Relaxed structures: Fm-3m Pt(100) on Pnma CaZrO3(100)

6 cells of Pt(100) on 1 of CaZrO3(100), with [011] along [001]; the film is strained by +0.1% and −4.2% in the plane and +2.9% along its normal. The learned potential PET-MAD placed the film on the substrate, for up to three pairs of terminations. DFT then relaxed up to 6 Å on each side of the interface, with the rest of the substrate held and the rest of the film rigid, and the same atoms of each slab alone.

The interface (Ca14O42Pt36Zr14), relaxed in r2SCAN+rVV10:
106
Lattice="5.572 0 0 0 7.9986 0 0 0 44.8" pbc="T T F"
O 3.696 0.136 6.999
O 3.696 3.867 6.993
O 0.54 2.001 7.489
Ca 2.909 6.001 7.673
Zr 5.404 0.099 7.911
Ca 2.717 2.005 7.95
Zr 5.404 3.903 7.908
O 5.246 6 7.952
O 1.7 4.42 8.976
O 1.697 7.573 8.979
O 4.57 0.414 9.675
O 4.569 3.583 9.671
O 2.192 2 10.439
Ca 0.105 6 10.398
Zr 2.747 0.003 10.693
Zr 2.748 3.997 10.693
O 3.389 5.998 10.888
Ca 5.497 2.001 11.084
O 1.116 4.466 11.883
O 1.117 7.531 11.885
O 3.882 0.454 12.449
O 3.882 3.545 12.449
Ca 2.711 5.999 13.298
O 0.597 2 13.361
Zr 0 0 13.6
Zr 0 3.999 13.6
O 4.975 5.999 13.839
Ca 2.861 2 13.902
O 1.69 4.454 14.751
O 1.69 7.544 14.751
O 4.475 0.454 15.332
O 4.475 3.545 15.332
O 2.189 2 16.244
Ca 0.075 5.999 16.181
Zr 2.786 0 16.483
Zr 2.786 3.999 16.483
O 3.383 5.999 16.722
Ca 5.497 2 16.785
O 1.096 4.454 17.634
O 1.096 7.544 17.634
O 3.882 0.454 18.215
O 3.882 3.545 18.215
O 0.597 2 19.127
Ca 2.711 5.999 19.064
Zr 0 0 19.366
Zr 0 3.999 19.366
O 4.975 5.999 19.604
Ca 2.861 2 19.667
O 1.69 4.454 20.516
O 1.69 7.544 20.516
O 4.45 0.464 21.067
O 4.45 3.536 21.067
Ca 0.08 5.999 21.946
O 2.2 2 22.084
Zr 2.79 4.015 22.25
Zr 2.79 7.983 22.25
Ca 5.466 2 22.518
O 3.406 5.999 22.474
O 1.103 4.496 23.409
O 1.103 7.502 23.409
O 3.974 0.41 23.926
O 3.974 3.59 23.926
O 0.51 2 24.754
Ca 2.771 5.999 24.834
Zr 0.058 0.03 25.162
Ca 2.789 2 25.176
Zr 0.058 3.97 25.162
O 5.006 5.999 25.48
O 1.968 4.122 25.877
O 1.968 7.876 25.877
Pt 4.687 0.681 27.749
Pt 4.686 3.318 27.749
Pt 4.705 5.999 27.656
Pt 1.918 0.656 27.758
Pt 1.917 3.343 27.758
Pt 1.925 5.999 28.032
Pt 0.544 2 29.778
Pt 3.262 2 29.789
Pt 3.36 4.661 29.847
Pt 3.36 7.336 29.848
Pt 0.495 4.658 29.858
Pt 0.495 7.34 29.858
Pt 4.702 0.677 31.83
Pt 4.702 3.322 31.83
Pt 1.917 0.668 31.859
Pt 1.917 3.332 31.859
Pt 1.923 5.999 31.86
Pt 4.708 5.999 31.895
Pt 0.524 1.999 33.873
Pt 3.31 1.999 33.873
Pt 0.524 4.666 33.873
Pt 3.31 4.666 33.873
Pt 0.524 7.332 33.873
Pt 3.31 7.332 33.873
Pt 1.917 0.665 35.891
Pt 4.702 0.665 35.891
Pt 1.917 3.332 35.891
Pt 4.702 3.332 35.891
Pt 1.917 5.998 35.891
Pt 4.702 5.998 35.891
Pt 0.523 2.001 37.861
Pt 3.309 2.001 37.861
Pt 0.523 4.667 37.861
Pt 3.309 4.667 37.861
Pt 0.523 7.333 37.861
Pt 3.309 7.333 37.861

The strained slab of Fm-3m Pt(100) alone (Pt36), relaxed in r2SCAN+rVV10:
36
Lattice="5.572 0 0 0 7.9986 0 0 0 23.04" pbc="T T F"
Pt 1.878 0.66 6.516
Pt 4.664 0.66 6.516
Pt 1.878 3.326 6.516
Pt 4.664 3.326 6.516
Pt 1.878 5.992 6.516
Pt 4.664 5.992 6.516
Pt 0.485 1.993 8.495
Pt 3.271 1.993 8.495
Pt 0.485 4.659 8.495
Pt 3.271 4.659 8.495
Pt 0.485 7.325 8.495
Pt 3.271 7.325 8.495
Pt 1.878 0.659 10.505
Pt 4.664 0.659 10.505
Pt 1.878 3.326 10.505
Pt 4.664 3.326 10.505
Pt 1.878 5.992 10.505
Pt 4.664 5.992 10.505
Pt 0.486 1.992 12.526
Pt 3.272 1.992 12.526
Pt 0.486 4.658 12.526
Pt 3.272 4.658 12.526
Pt 0.486 7.324 12.526
Pt 3.272 7.324 12.526
Pt 1.878 0.658 14.543
Pt 4.664 0.658 14.543
Pt 1.878 3.324 14.543
Pt 4.664 3.324 14.543
Pt 1.878 5.99 14.543
Pt 4.664 5.99 14.543
Pt 0.485 1.993 16.514
Pt 3.271 1.993 16.514
Pt 0.485 4.66 16.514
Pt 3.271 4.66 16.514
Pt 0.485 7.326 16.514
Pt 3.271 7.326 16.514
